Relaxed structures: Ru(0001) on Ga2O3(100) (β-gallia structure)

The metal film is strained to fit the substrate, and the learned potential PET-MAD placed it. DFT then relaxed the substrate's upper half and the film's two nearest planes, with the rest of the film rigid.

The substrate's slab alone (48 Ga and 72 O atoms), relaxed in r2SCAN+rVV10:
120
Lattice="-9.0968 0 0 -3.0323 -11.5884 0 0 0 29.8809" pbc="T T F"
O -9.095 -8.475 5.521
O -6.063 -8.475 5.521
O -3.031 -8.475 5.521
O -9.098 -5.966 5.5
O -6.066 -5.966 5.5
O -3.034 -5.966 5.5
O -9.095 -2.681 5.521
O -6.063 -2.681 5.521
O -3.031 -2.681 5.521
O -9.098 -0.172 5.5
O -6.066 -0.172 5.5
O -3.034 -0.172 5.5
Ga -10.614 -7.218 5.765
Ga -7.582 -7.218 5.765
Ga -4.549 -7.218 5.765
Ga -7.582 -1.424 5.765
Ga -4.549 -1.424 5.765
Ga -1.517 -1.424 5.765
Ga -9.096 -10.123 6.404
Ga -6.063 -10.123 6.404
Ga -3.031 -10.123 6.404
Ga -9.096 -4.329 6.404
Ga -6.063 -4.329 6.404
Ga -3.031 -4.329 6.404
O -10.612 -10.132 7.475
O -7.58 -10.132 7.475
O -4.548 -10.132 7.475
O -7.58 -4.338 7.475
O -4.548 -4.338 7.475
O -1.515 -4.338 7.475
O -10.612 -7.186 7.658
O -7.58 -7.186 7.658
O -4.548 -7.186 7.658
O -7.58 -1.391 7.658
O -4.548 -1.391 7.658
O -1.515 -1.391 7.658
Ga -9.096 -7.222 8.669
Ga -6.064 -7.222 8.669
Ga -3.031 -7.222 8.669
Ga -9.096 -1.428 8.669
Ga -6.064 -1.428 8.669
Ga -3.031 -1.428 8.669
Ga -10.613 -10.033 9.451
Ga -7.581 -10.033 9.451
Ga -4.548 -10.033 9.451
O -9.097 -8.825 9.529
O -6.064 -8.825 9.529
O -3.032 -8.825 9.529
Ga -7.581 -4.239 9.451
Ga -4.548 -4.239 9.451
Ga -1.516 -4.239 9.451
O -9.097 -3.031 9.529
O -6.064 -3.031 9.529
O -3.032 -3.031 9.529
O -9.097 -11.43 9.618
O -6.064 -11.43 9.618
O -3.032 -11.43 9.618
O -9.097 -5.636 9.618
O -6.064 -5.636 9.618
O -3.032 -5.636 9.618
O -10.614 -10.258 11.445
O -7.582 -10.258 11.445
O -4.55 -10.258 11.445
O -7.582 -4.464 11.445
O -4.55 -4.464 11.445
O -1.517 -4.464 11.445
O -10.615 -7.041 11.51
O -7.583 -7.041 11.51
O -4.55 -7.041 11.51
O -7.582 -1.247 11.51
O -4.55 -1.247 11.51
O -1.518 -1.247 11.51
Ga -9.099 -5.84 11.637
Ga -6.066 -5.84 11.637
Ga -3.034 -5.84 11.637
Ga -9.099 -0.046 11.637
Ga -6.066 -0.046 11.637
Ga -3.034 -0.046 11.637
Ga -10.614 -8.65 12.362
Ga -7.582 -8.65 12.362
Ga -4.55 -8.65 12.362
Ga -7.582 -2.856 12.362
Ga -4.55 -2.856 12.362
Ga -1.517 -2.856 12.362
O -9.098 -8.686 13.379
O -6.066 -8.686 13.379
O -3.034 -8.686 13.379
O -9.098 -2.892 13.379
O -6.066 -2.892 13.379
O -3.034 -2.892 13.379
O -9.1 -11.544 13.585
O -6.067 -11.544 13.585
O -3.035 -11.544 13.585
O -9.1 -5.75 13.585
O -6.067 -5.75 13.585
O -3.035 -5.75 13.585
Ga -10.616 -11.556 14.648
Ga -7.584 -11.556 14.648
Ga -4.551 -11.556 14.648
Ga -7.584 -5.762 14.648
Ga -4.551 -5.762 14.648
Ga -1.519 -5.762 14.648
Ga -9.099 -8.667 15.269
Ga -6.067 -8.667 15.269
Ga -3.035 -8.667 15.269
Ga -9.099 -2.872 15.269
Ga -6.067 -2.872 15.269
Ga -3.035 -2.872 15.269
O -10.615 -9.917 15.533
O -7.583 -9.917 15.533
O -4.551 -9.917 15.533
O -10.615 -7.411 15.514
O -7.583 -7.411 15.514
O -4.551 -7.411 15.514
O -7.583 -4.123 15.533
O -4.551 -4.123 15.533
O -1.519 -4.123 15.533
O -7.583 -1.617 15.514
O -4.551 -1.617 15.514
O -1.519 -1.617 15.514

The strained film alone (72 Ru atoms), relaxed in r2SCAN+rVV10:
72
Lattice="-9.0968 0 0 -3.0323 -11.5884 0 0 0 29.8809" pbc="T T F"
Ru -8.681 -10.487 17.844
Ru -4.133 -10.487 17.844
Ru -10.871 -9.2 17.844
Ru -6.323 -9.2 17.844
Ru -8.513 -7.912 17.844
Ru -3.964 -7.912 17.844
Ru -10.703 -6.624 17.844
Ru -6.154 -6.624 17.844
Ru -8.344 -5.337 17.844
Ru -3.796 -5.337 17.844
Ru -5.986 -4.049 17.844
Ru -1.438 -4.049 17.844
Ru -8.176 -2.762 17.844
Ru -3.628 -2.762 17.844
Ru -5.817 -1.474 17.844
Ru -1.269 -1.474 17.844
Ru -8.008 -0.186 17.844
Ru -3.459 -0.186 17.844
Ru -11.714 -10.455 19.948
Ru -7.165 -10.455 19.948
Ru -9.355 -9.167 19.948
Ru -4.807 -9.167 19.948
Ru -6.997 -7.88 19.948
Ru -2.448 -7.88 19.948
Ru -9.187 -6.592 19.948
Ru -4.638 -6.592 19.948
Ru -6.828 -5.305 19.948
Ru -2.28 -5.305 19.948
Ru -9.018 -4.017 19.948
Ru -4.47 -4.017 19.948
Ru -6.66 -2.729 19.948
Ru -2.111 -2.729 19.948
Ru -8.85 -1.442 19.948
Ru -4.301 -1.442 19.948
Ru -6.491 -0.154 19.948
Ru -1.943 -0.154 19.948
Ru -8.677 -10.492 22.115
Ru -4.129 -10.492 22.115
Ru -10.867 -9.205 22.115
Ru -6.319 -9.205 22.115
Ru -8.509 -7.917 22.115
Ru -3.96 -7.917 22.115
Ru -10.699 -6.63 22.115
Ru -6.15 -6.63 22.115
Ru -8.34 -5.342 22.115
Ru -3.792 -5.342 22.115
Ru -5.982 -4.054 22.115
Ru -1.434 -4.054 22.115
Ru -8.172 -2.767 22.115
Ru -3.624 -2.767 22.115
Ru -5.814 -1.479 22.115
Ru -1.265 -1.479 22.115
Ru -8.004 -0.192 22.115
Ru -3.455 -0.192 22.115
Ru -11.71 -10.492 24.243
Ru -7.161 -10.492 24.243
Ru -9.351 -9.205 24.243
Ru -4.803 -9.205 24.243
Ru -6.993 -7.917 24.243
Ru -2.444 -7.917 24.243
Ru -9.183 -6.63 24.243
Ru -4.634 -6.63 24.243
Ru -6.824 -5.342 24.243
Ru -2.276 -5.342 24.243
Ru -9.014 -4.054 24.243
Ru -4.466 -4.054 24.243
Ru -6.656 -2.767 24.243
Ru -2.107 -2.767 24.243
Ru -8.846 -1.479 24.243
Ru -4.297 -1.479 24.243
Ru -6.487 -0.192 24.243
Ru -1.939 -0.192 24.243
